Relaxed surfaces of Y6Al2C (Fm-3m)

Miller indices refer to the conventional cell with roughly a = 9.7 Å. A slab's termination, or an adsorbate's site, needn't be the most stable one. Unless it was free, the lattice is the bulk crystal's, which may come from another functional.

A (111) slab (6 Al, 3 C and 18 Y atoms), relaxed in r2SCAN:
27
Lattice="6.8628 0 0 -3.4314 5.9433 0 0 0 29.3086" pbc="T T F"
Y 0 1.943 7.581
Y -1.749 4.972 7.581
Y 1.749 4.972 7.581
Al 3.431 1.981 7.885
C 0 0 9.052
Y 1.681 0.971 10.407
Y 5.181 0.971 10.407
Al 0 3.962 10.401
Y 3.431 4.002 10.407
Al 0 0 13.257
Y -1.687 2.988 13.276
Y 1.687 2.988 13.276
Y 0 5.91 13.276
C 0 3.962 14.654
Y 0 2.015 16.032
Y -1.687 4.936 16.032
Y 1.687 4.936 16.032
Al 3.431 1.981 16.052
Y 1.75 1.01 18.902
Y 5.113 1.01 18.902
Y 3.431 3.923 18.902
Al 0 3.962 18.907
C 3.431 1.981 20.256
Al 0 0 21.424
Y 3.431 0.039 21.728
Y 1.749 2.952 21.728
Y 5.114 2.952 21.728

A (100) slab (6 Al, 3 C and 18 Y atoms), relaxed in r2SCAN with the first 9 atoms held:
27
Lattice="6.8628 0 0 0 6.8628 0 0 0 27.4726" pbc="T T F"
Al 3.431 0 12.543
Al 0 3.431 12.543
Y 3.431 3.431 12.503
Y 0 0 12.584
C 0 0 14.97
Y 1.687 1.687 14.97
Y 5.176 1.687 14.97
Y 1.687 5.176 14.97
Y 5.176 5.176 14.97
Y 0 0 7.56
Y 3.431 3.431 7.699
Al 3.431 0 8.035
Al 0 3.431 8.035
Y 1.741 1.737 10.076
Y 5.126 1.741 10.076
C 3.431 3.431 10.093
Y 1.737 5.122 10.076
Y 5.122 5.126 10.076
Y 0 0 17.416
Al 3.431 0 17.35
Al 0 3.431 17.35
Y 3.431 3.431 17.436
C 3.431 3.431 19.733
Y 4.771 1.465 19.909
Y 1.465 2.092 19.909
Y 5.397 4.771 19.909
Y 2.092 5.397 19.909

A (110) slab (6 Al, 3 C and 18 Y atoms), relaxed in r2SCAN:
27
Lattice="6.8628 0 0 0 9.7054 0 0 0 25.5365" pbc="T T F"
Y 1.714 0 7.743
Y 5.149 0 7.743
Y 0 2.436 9.209
Y 0 7.269 9.209
C 0 0 9.388
Al 3.431 2.21 9.463
Al 3.431 7.495 9.463
Y 1.757 4.853 11.037
Y 5.106 4.853 11.037
Y 1.66 0 11.058
Y 5.203 0 11.058
Al 0 2.466 12.768
Y 3.431 2.464 12.768
C 3.431 4.853 12.768
Al 0 7.239 12.768
Y 3.431 7.241 12.768
Y 1.66 0 14.479
Y 5.203 0 14.479
Y 1.757 4.853 14.5
Y 5.106 4.853 14.5
C 0 0 16.148
Al 3.431 2.21 16.073
Al 3.431 7.495 16.073
Y 0 2.436 16.328
Y 0 7.269 16.328
Y 1.714 0 17.793
Y 5.149 0 17.793

A (331) slab (10 Al, 5 C and 30 Y atoms), relaxed in r2SCAN:
45
Lattice="6.8628 0 0 3.4314 14.9571 0 0 0 27.49" pbc="T T F"
Y 1.715 1.236 7.791
Y 5.148 1.236 7.791
Y 6.863 3.898 8.732
Al 3.431 3.793 8.943
C 6.863 1.581 9.411
Y 1.748 6.724 9.767
Y 5.114 6.724 9.767
Y 3.431 14.146 9.76
Al 6.863 14.431 9.957
Y 3.431 9.467 10.733
Y 1.658 1.972 11.038
Y 5.205 1.972 11.038
Al 6.863 9.315 11.125
C 3.431 7.095 11.468
Al 6.863 4.738 12.044
Y 3.431 4.794 12.068
Y 5.188 12.2 12.06
Y 8.538 12.2 12.06
Y 1.745 7.499 13.081
Y 5.118 7.499 13.081
Al 3.431 14.924 13.222
Y 6.863 14.925 13.227
C 6.863 12.595 13.745
Al 3.431 10.267 14.268
Y 6.863 10.266 14.263
Y 1.687 2.735 14.409
Y 5.176 2.735 14.409
Y 6.863 5.439 15.422
Al 3.431 5.496 15.446
Y 5.188 12.991 15.43
Y 8.538 12.991 15.43
C 6.863 3.138 16.022
Al 3.431 0.919 16.366
Y 5.089 8.262 16.452
Y 8.636 8.262 16.452
Y 6.863 0.767 16.757
Al 6.863 10.76 17.533
Y 1.683 3.51 17.723
Y 5.18 3.51 17.723
Y 3.431 11.045 17.73
C 3.431 8.653 18.079
Al 6.863 6.441 18.547
Y 3.431 6.336 18.758
Y 5.146 8.998 19.7
Y 8.579 8.998 19.7
